Relaxed surfaces of MoSiB (Cmcm)

Miller indices refer to the conventional cell with roughly a = 3.2 Å, b = 12.8 Å, c = 3.1 Å. A slab's termination, or an adsorbate's site, needn't be the most stable one. Unless it was free, the lattice is the bulk crystal's, which may come from another functional.

A (010) slab with H added as an adsorbate (B16HMo16Si16), relaxed in RPBE with the first 26 atoms held:
49
Lattice="4.4674 4.4757 0 -4.4839 4.4757 0 0 0 28.0196" pbc="T T F"
Si -1.681 1.678 6.146
Si -1.69 6.154 6.146
Si 0.556 1.678 7.264
Si -1.686 3.916 7.264
Si 2.79 3.916 7.264
Si 0.548 6.154 7.264
Mo -1.681 1.678 8.84
Mo -3.923 3.916 8.813
Mo 0.552 3.916 8.813
Mo -1.69 6.154 8.84
B 0.556 1.678 9.613
B -1.686 3.916 9.613
B 2.79 3.916 9.613
B 0.548 6.154 9.613
B -0.565 2.797 10.475
B -2.807 5.035 10.475
B 1.669 5.035 10.475
B -0.573 7.273 10.475
Mo -0.56 0.559 11.415
Mo -2.802 2.797 11.415
Mo 1.673 2.797 11.415
Mo -0.569 5.035 11.415
Si -0.565 2.797 12.76
Si -2.807 5.035 12.76
Si 1.669 5.035 12.76
Si -0.573 7.273 12.76
Si -0.56 0.561 14.064
Si -2.802 2.796 14.06
Si 1.672 2.796 14.062
Si -0.57 5.034 14.059
Mo -0.556 2.809 15.387
Mo -2.811 5.019 15.381
Mo 1.648 5.034 15.388
Mo -0.557 7.279 15.388
B -2.816 2.81 16.323
B 1.657 2.822 16.321
B -0.559 5.024 16.323
B 3.92 5.016 16.32
B -1.678 1.675 17.208
B -1.705 6.159 17.193
B 0.549 3.926 17.306
B 0.542 8.385 17.306
Mo -1.694 3.928 17.942
Mo 2.785 3.912 17.942
Mo 0.548 6.153 17.945
Mo 0.542 1.675 17.96
Si -1.683 6.157 19.335
Si 2.78 6.158 19.353
H 0.134 1.706 19.716

A (010) slab with H added as an adsorbate (B16HMo16Si16), relaxed in RPBE with the first 26 atoms held:
49
Lattice="4.4674 4.4757 0 -4.4839 4.4757 0 0 0 28.0196" pbc="T T F"
Si -1.681 1.678 6.182
Si -1.69 6.154 6.182
Mo 0.556 1.678 7.567
Mo -1.686 3.916 7.567
Mo 2.79 3.916 7.567
Mo 0.548 6.154 7.567
B -3.923 3.916 8.208
B 0.552 3.916 8.208
B -1.681 1.678 8.327
B -1.69 6.154 8.327
B -0.543 0.542 9.196
B -2.82 2.815 9.196
B 1.656 2.815 9.196
B -0.551 5.018 9.196
Mo -0.565 2.797 10.126
Mo -2.807 5.035 10.126
Mo 1.669 5.035 10.126
Mo -0.573 7.273 10.126
Si -0.56 0.559 11.472
Si -2.802 2.797 11.472
Si 1.673 2.797 11.472
Si -0.569 5.035 11.472
Si -0.565 2.797 12.76
Si -2.807 5.035 12.76
Si 1.669 5.035 12.76
Si -0.573 7.273 12.76
Mo -0.554 0.553 14.105
Mo -2.809 2.804 14.105
Mo 1.668 2.803 14.101
Mo -0.563 5.03 14.101
B -0.567 2.795 15.013
B -2.814 5.028 15.031
B 1.671 5.037 15.013
B -0.565 7.28 15.031
B 0.553 1.673 15.943
B -1.691 3.913 15.943
B 2.795 3.92 15.943
B 0.552 6.159 15.943
Mo -1.681 1.678 16.674
Mo 0.552 3.916 16.71
Mo -1.69 6.154 16.674
Mo -3.923 3.916 16.755
Si 0.56 1.799 18.286
Si -1.565 3.92 18.286
Si 2.67 3.912 18.286
Si 0.545 6.034 18.286
H -3.923 3.916 18.518
Si -1.681 1.678 19.38
Si -1.69 6.154 19.397
